Relaxed structures: Ag2Cu2TiS4

In Ag2Cu2TiS4, one Ti atom in 4 was replaced by Al, Sc or Hf. All runs used one cell of 36 atoms, in which the atoms and the lattice relaxed.

Ag2Cu2TiS4 (I-42m), relaxed in r2SCAN+D3(BJ):
{"group": "I-42m", "cell": {"a": 5.487, "c": 11.603}, "sites": [["Ag", "4e", 0, 0, 0.2544], ["Cu", "4c", 0, 0.5, 0], ["S", "8i", 0.2464, 0.2464, 0.1076], ["Ti", "2a", 0, 0, 0]]}

Al substituting for Ti in Ag2Cu2TiS4 (I-42m), 1 in 4, spin-polarized, relaxed in r2SCAN:
{"group": "I-4m2", "cell": {"a": 7.805, "c": 23.503}, "sites": [["Ag", "4e", 0, 0, 0.1299], ["Ag", "4e", 0, 0, 0.3733], ["Ag", "4f", 0, 0.5, 0.123], ["Ag", "4f", 0, 0.5, 0.623], ["Al", "2a", 0, 0, 0], ["Cu", "8g", 0.2496, 0.2496, 0.5], ["Cu", "8h", 0.2498, 0.2502, 0.25], ["S", "8i", 0, 0.2419, 0.0542], ["S", "8i", 0, 0.2456, 0.5532], ["S", "8i", 0, 0.2542, 0.3033], ["S", "8i", 0, 0.2554, 0.8033], ["Ti", "2b", 0, 0, 0.5], ["Ti", "2c", 0, 0.5, 0.25], ["Ti", "2d", 0, 0.5, 0.75]]}

Al substituting for Ti in Ag2Cu2TiS4 (I-42m), 1 in 4, spin-polarized, relaxed in PBEsol (doubtful):
{"group": "I-4m2", "cell": {"a": 7.686, "c": 23.175}, "sites": [["Ag", "4e", 0, 0, 0.1275], ["Ag", "4e", 0, 0, 0.3748], ["Ag", "4f", 0, 0.5, 0.125], ["Ag", "4f", 0, 0.5, 0.6243], ["Al", "2a", 0, 0, 0], ["Cu", "8g", 0.2485, 0.2485, 0], ["Cu", "8h", 0.2499, 0.2501, 0.25], ["S", "8i", 0, 0.2485, 0.0554], ["S", "8i", 0, 0.2494, 0.5538], ["S", "8i", 0, 0.2505, 0.304], ["S", "8i", 0, 0.252, 0.8042], ["Ti", "2b", 0, 0, 0.5], ["Ti", "2c", 0, 0.5, 0.25], ["Ti", "2d", 0, 0.5, 0.75]]}

Al substituting for Ti in Ag2Cu2TiS4 (I-42m), 1 in 4, spin-polarized, relaxed in r2SCAN+D3(BJ):
{"group": "I-4m2", "cell": {"a": 7.739, "c": 23.364}, "sites": [["Ag", "4e", 0, 0, 0.1296], ["Ag", "4e", 0, 0, 0.3736], ["Ag", "4f", 0, 0.5, 0.1233], ["Ag", "4f", 0, 0.5, 0.6232], ["Al", "2a", 0, 0, 0], ["Cu", "8g", 0.2498, 0.2498, 0], ["Cu", "8h", 0.2498, 0.2502, 0.25], ["S", "8i", 0, 0.2433, 0.0547], ["S", "8i", 0, 0.2471, 0.5534], ["S", "8i", 0, 0.2528, 0.3036], ["S", "8i", 0, 0.2541, 0.8035], ["Ti", "2b", 0, 0, 0.5], ["Ti", "2c", 0, 0.5, 0.25], ["Ti", "2d", 0, 0.5, 0.75]]}

Sc substituting for Ti in Ag2Cu2TiS4 (I-42m), 1 in 4, relaxed in r2SCAN:
{"group": "I-4m2", "cell": {"a": 7.856, "c": 23.406}, "sites": [["Ag", "4e", 0, 0, 0.127], ["Ag", "4e", 0, 0, 0.3727], ["Ag", "4f", 0, 0.5, 0.1248], ["Ag", "4f", 0, 0.5, 0.6224], ["Cu", "8g", 0.2487, 0.2487, 0.5], ["Cu", "8h", 0.2497, 0.2503, 0.75], ["S", "8i", 0, 0.244, 0.5533], ["S", "8i", 0, 0.2538, 0.3025], ["S", "8i", 0, 0.2557, 0.0555], ["S", "8i", 0, 0.256, 0.8034], ["Sc", "2a", 0, 0, 0], ["Ti", "2b", 0, 0, 0.5], ["Ti", "2c", 0, 0.5, 0.25], ["Ti", "2d", 0, 0.5, 0.75]]}

Sc substituting for Ti in Ag2Cu2TiS4 (I-42m), 1 in 4, relaxed in PBEsol:
{"group": "I-4m2", "cell": {"a": 7.751, "c": 23.031}, "sites": [["Ag", "4e", 0, 0, 0.1264], ["Ag", "4e", 0, 0, 0.3738], ["Ag", "4f", 0, 0.5, 0.1258], ["Ag", "4f", 0, 0.5, 0.6234], ["Cu", "8g", 0.2489, 0.2489, 0.5], ["Cu", "8h", 0.2497, 0.2503, 0.75], ["S", "8i", 0, 0.2471, 0.5541], ["S", "8i", 0, 0.251, 0.3033], ["S", "8i", 0, 0.2532, 0.8043], ["S", "8i", 0, 0.2577, 0.0562], ["Sc", "2a", 0, 0, 0], ["Ti", "2b", 0, 0, 0.5], ["Ti", "2c", 0, 0.5, 0.25], ["Ti", "2d", 0, 0.5, 0.75]]}

Sc substituting for Ti in Ag2Cu2TiS4 (I-42m), 1 in 4, relaxed in r2SCAN+D3(BJ):
{"group": "I-4m2", "cell": {"a": 7.794, "c": 23.249}, "sites": [["Ag", "4e", 0, 0, 0.1269], ["Ag", "4e", 0, 0, 0.3729], ["Ag", "4f", 0, 0.5, 0.1253], ["Ag", "4f", 0, 0.5, 0.6225], ["Cu", "8g", 0.2489, 0.2489, 0.5], ["Cu", "8h", 0.2496, 0.2504, 0.75], ["S", "8i", 0, 0.2454, 0.5537], ["S", "8i", 0, 0.2524, 0.3027], ["S", "8i", 0, 0.2548, 0.8038], ["S", "8i", 0, 0.2569, 0.0557], ["Sc", "2a", 0, 0, 0], ["Ti", "2b", 0, 0, 0.5], ["Ti", "2c", 0, 0.5, 0.25], ["Ti", "2d", 0, 0.5, 0.75]]}

Hf substituting for Ti in Ag2Cu2TiS4 (I-42m), 1 in 4, relaxed in r2SCAN:
{"group": "I-4m2", "cell": {"a": 7.859, "c": 23.474}, "sites": [["Ag", "4e", 0, 0, 0.1289], ["Ag", "4e", 0, 0, 0.3724], ["Ag", "4f", 0, 0.5, 0.1255], ["Ag", "4f", 0, 0.5, 0.6226], ["Cu", "8g", 0.2464, 0.2464, 0.5], ["Cu", "8h", 0.2497, 0.2503, 0.75], ["Hf", "2a", 0, 0, 0], ["S", "8i", 0, 0.2439, 0.5537], ["S", "8i", 0, 0.2537, 0.0552], ["S", "8i", 0, 0.2541, 0.3026], ["S", "8i", 0, 0.2562, 0.8034], ["Ti", "2b", 0, 0, 0.5], ["Ti", "2c", 0, 0.5, 0.25], ["Ti", "2d", 0, 0.5, 0.75]]}

Hf substituting for Ti in Ag2Cu2TiS4 (I-42m), 1 in 4, relaxed in PBEsol:
{"group": "I-4m2", "cell": {"a": 7.761, "c": 23.079}, "sites": [["Ag", "4e", 0, 0, 0.128], ["Ag", "4e", 0, 0, 0.3734], ["Ag", "4f", 0, 0.5, 0.1264], ["Ag", "4f", 0, 0.5, 0.6235], ["Cu", "8g", 0.2466, 0.2466, 0.5], ["Cu", "8h", 0.2497, 0.2503, 0.75], ["Hf", "2a", 0, 0, 0], ["S", "8i", 0, 0.2466, 0.5545], ["S", "8i", 0, 0.2513, 0.3034], ["S", "8i", 0, 0.2536, 0.8042], ["S", "8i", 0, 0.2564, 0.0559], ["Ti", "2b", 0, 0, 0.5], ["Ti", "2c", 0, 0.5, 0.25], ["Ti", "2d", 0, 0.5, 0.75]]}

Hf substituting for Ti in Ag2Cu2TiS4 (I-42m), 1 in 4, relaxed in r2SCAN+D3(BJ):
{"group": "I-4m2", "cell": {"a": 7.801, "c": 23.295}, "sites": [["Ag", "4e", 0, 0, 0.1287], ["Ag", "4e", 0, 0, 0.3725], ["Ag", "4f", 0, 0.5, 0.1257], ["Ag", "4f", 0, 0.5, 0.6226], ["Cu", "8g", 0.2466, 0.2466, 0.5], ["Cu", "8h", 0.2496, 0.2504, 0.75], ["Hf", "2a", 0, 0, 0], ["S", "8i", 0, 0.2451, 0.5541], ["S", "8i", 0, 0.2528, 0.3029], ["S", "8i", 0, 0.2549, 0.0555], ["S", "8i", 0, 0.2551, 0.8037], ["Ti", "2b", 0, 0, 0.5], ["Ti", "2c", 0, 0.5, 0.25], ["Ti", "2d", 0, 0.5, 0.75]]}
